Relaxed crystal structures

Na2PbO2 (Pbcn), relaxed in r2SCAN+rVV10:
{"group": "Pbcn", "cell": {"a": 16.635, "b": 6.851, "c": 5.912}, "sites": [["Na", "4c", 0, 0.1219, 0.25], ["Na", "4c", 0, 0.6268, 0.25], ["Na", "8d", 0.1363, 0.3729, 0.0828], ["Pb", "8d", 0.1634, 0.1361, 0.5677], ["O", "8d", 0.0859, 0.3537, 0.4351], ["O", "8d", 0.0967, 0.1026, 0.8908]]}

Na2HgS2 (Pbca), relaxed in r2SCAN+rVV10:
{"group": "Pbca", "cell": {"a": 7.103, "b": 18.082, "c": 7.468}, "sites": [["Na", "8c", -0.0012, 0.0566, 0.2302], ["Na", "8c", 0.1694, 0.6958, 0.044], ["Hg", "8c", 0.2333, 0.1105, 0.6534], ["S", "8c", 0.2108, 0.1775, 0.3882], ["S", "8c", 0.2423, 0.5488, 0.9264]]}

Na2HgS2 (P21/c), relaxed in r2SCAN+rVV10:
{"group": "P2_1/c", "cell": {"a": 7.713, "b": 3.935, "c": 8.215, "beta": 105.57}, "sites": [["Hg", "2a", 0, 0, 0], ["S", "4e", 0.2796, 0.2648, 0.0711], ["Na", "4e", 0.3392, 0.7439, 0.3361]]}

Na2HgO2 (I4/mmm), relaxed in r2SCAN+rVV10:
{"group": "I4/mmm", "cell": {"a": 3.358, "c": 13.26}, "sites": [["Na", "4e", 0, 0, 0.3229], ["Hg", "2a", 0, 0, 0], ["O", "4e", 0, 0, 0.149]]}

Na2CdS2 (P3m1), relaxed in r2SCAN+rVV10:
{"group": "P3m1", "cell": {"a": 4.345, "c": 6.671}, "sites": [["Na", "1a", 0, 0, 0], ["Na", "1b", "1/3", "2/3", 0.3118], ["Cd", "1c", "2/3", "1/3", 0.7083], ["S", "1a", 0, 0, 0.5783], ["S", "1c", "2/3", "1/3", 0.0913]]}

Na2CdS2 (Ibam), relaxed in r2SCAN+rVV10:
{"group": "Ibam", "cell": {"a": 6.881, "b": 10.76, "c": 6.24}, "sites": [["Na", "8j", 0.1353, 0.3603, 0], ["Cd", "4a", 0, 0, 0.25], ["S", "8j", 0.2342, 0.1151, 0]]}

Na2SnS2 (Pnma), relaxed in r2SCAN+rVV10:
{"group": "Pnma", "cell": {"a": 7.441, "b": 4.948, "c": 13.68}, "sites": [["Na", "4c", 0.0292, 0.25, 0.1018], ["Na", "4c", 0.1167, 0.25, 0.7502], ["Sn", "4c", 0.0884, 0.25, 0.4778], ["S", "4c", 0.1861, 0.25, 0.3104], ["S", "4c", 0.3456, 0.25, 0.5866]]}

Na2SnS2 (Pbcn), relaxed in r2SCAN+rVV10:
{"group": "Pbcn", "cell": {"a": 18.651, "b": 8.1, "c": 6.814}, "sites": [["Na", "4c", 0, 0.1325, 0.25], ["Na", "4c", 0, 0.6167, 0.25], ["Na", "8d", 0.1602, 0.3742, 0.0817], ["Sn", "8d", 0.1661, 0.1276, 0.5696], ["S", "8d", 0.0935, 0.356, 0.4347], ["S", "8d", 0.0979, 0.1068, 0.8949]]}

Na2AsTe2 (P212121), relaxed in r2SCAN+rVV10:
{"group": "P2_12_12_1", "cell": {"a": 8.68, "b": 9.745, "c": 13.865}, "sites": [["Na", "4a", 0.0732, 0.1287, 0.3765], ["Na", "4a", 0.088, 0.638, 0.8708], ["Na", "4a", 0.1731, 0.561, 0.5619], ["Na", "4a", 0.2245, 0.7564, 0.3087], ["As", "4a", 0.1022, 0.9771, 0.0614], ["As", "4a", 0.2217, 0.8503, 0.6358], ["Te", "4a", 0.0123, 0.8445, 0.5005], ["Te", "4a", 0.0831, 0.4512, 0.2918], ["Te", "4a", 0.1028, 0.9592, 0.7888], ["Te", "4a", 0.2362, 0.2456, 0.5675]]}
